Relaxed structures: I4/mmm In(001) on Fm-3m MgS(100)

5 cells of In(001) on 4 of MgS(100), with [2-10] along [011]; the film is strained by −0.9% and −0.9% in the plane and +2.4% along its normal. The learned potential PET-MAD placed the film on the substrate, for up to three pairs of terminations. DFT then relaxed up to 6 Å on each side of the interface, with the rest of the substrate held and the rest of the film rigid, and the same atoms of each slab alone.

The interface (In25Mg28S28), relaxed in r2SCAN+rVV10:
81
Lattice="7.3259 0 0 0 7.3259 0 0 0 43.2" pbc="T T F"
S 1.83 1.828 7.395
S 5.493 1.828 7.395
S 1.83 5.491 7.395
S 5.493 5.491 7.395
Mg 3.66 3.662 7.579
Mg 7.323 3.662 7.579
Mg 3.66 7.325 7.579
Mg 7.323 7.325 7.579
Mg 1.831 1.831 10.007
Mg 5.494 1.831 10.007
Mg 1.831 5.494 10.007
Mg 5.494 5.494 10.007
S -0.001 3.66 10.086
S 3.662 3.66 10.086
S -0.001 7.323 10.086
S 3.662 7.323 10.086
Mg 0 0 12.65
Mg 3.663 0 12.65
S 1.831 1.831 12.65
S 5.494 1.831 12.65
Mg 0 3.663 12.65
Mg 3.663 3.663 12.65
S 1.831 5.494 12.65
S 5.494 5.494 12.65
S 0 0 15.241
S 3.663 0 15.241
Mg 1.831 1.831 15.241
Mg 5.494 1.831 15.241
S 0 3.663 15.241
S 3.663 3.663 15.241
Mg 1.831 5.494 15.241
Mg 5.494 5.494 15.241
Mg 0 0 17.831
Mg 3.663 0 17.831
S 1.831 1.831 17.831
S 5.494 1.831 17.831
Mg 0 3.663 17.831
Mg 3.663 3.663 17.831
S 1.831 5.494 17.831
S 5.494 5.494 17.831
S 3.661 0 20.398
S 7.325 0 20.416
S 3.662 3.663 20.412
S 7.324 3.663 20.436
Mg 1.825 1.835 20.457
Mg 5.497 1.834 20.457
Mg 1.827 5.492 20.456
Mg 5.498 5.492 20.457
Mg 3.661 0.001 22.907
Mg 3.662 3.663 22.937
Mg 7.324 0 22.952
Mg 7.324 3.663 23.014
S 1.838 1.829 23.069
S 5.484 1.82 23.069
S 1.839 5.507 23.07
S 5.484 5.498 23.07
In 1.437 0.731 26.266
In 4.357 2.211 26.272
In 2.898 5.137 26.265
In 5.818 6.605 26.261
In 7.289 3.669 26.387
In 6.536 1.441 28.79
In 2.134 2.94 28.789
In 5.087 4.377 28.794
In 0.68 5.875 28.796
In 3.608 7.319 28.845
In 2.79 1.42 31.541
In 5.72 2.885 31.541
In 1.324 4.35 31.541
In 4.255 5.815 31.541
In 7.185 7.281 31.541
In 4.988 0.68 33.916
In 0.592 2.145 33.916
In 3.523 3.611 33.916
In 6.453 5.076 33.916
In 2.057 6.541 33.916
In 2.79 1.418 36.307
In 5.721 2.883 36.307
In 1.325 4.348 36.307
In 4.256 5.813 36.307
In 7.186 7.279 36.307

The strained slab of I4/mmm In(001) alone (In25), relaxed in r2SCAN+rVV10:
25
Lattice="7.3259 0 0 0 7.3259 0 0 0 23.04" pbc="T T F"
In 1.56 0.814 6.432
In 4.49 2.279 6.432
In 0.094 3.744 6.432
In 3.025 5.209 6.432
In 5.955 6.674 6.432
In 3.758 0.081 8.927
In 6.688 1.546 8.927
In 2.292 3.011 8.927
In 5.223 4.476 8.927
In 0.827 5.941 8.927
In 1.561 0.815 11.52
In 4.491 2.28 11.52
In 0.096 3.745 11.52
In 3.026 5.21 11.52
In 5.956 6.676 11.52
In 3.759 0.075 13.895
In 6.689 1.54 13.895
In 2.294 3.005 13.895
In 5.224 4.471 13.895
In 0.829 5.936 13.895
In 1.562 0.813 16.286
In 4.492 2.278 16.286
In 0.096 3.743 16.286
In 3.027 5.208 16.286
In 5.957 6.673 16.286
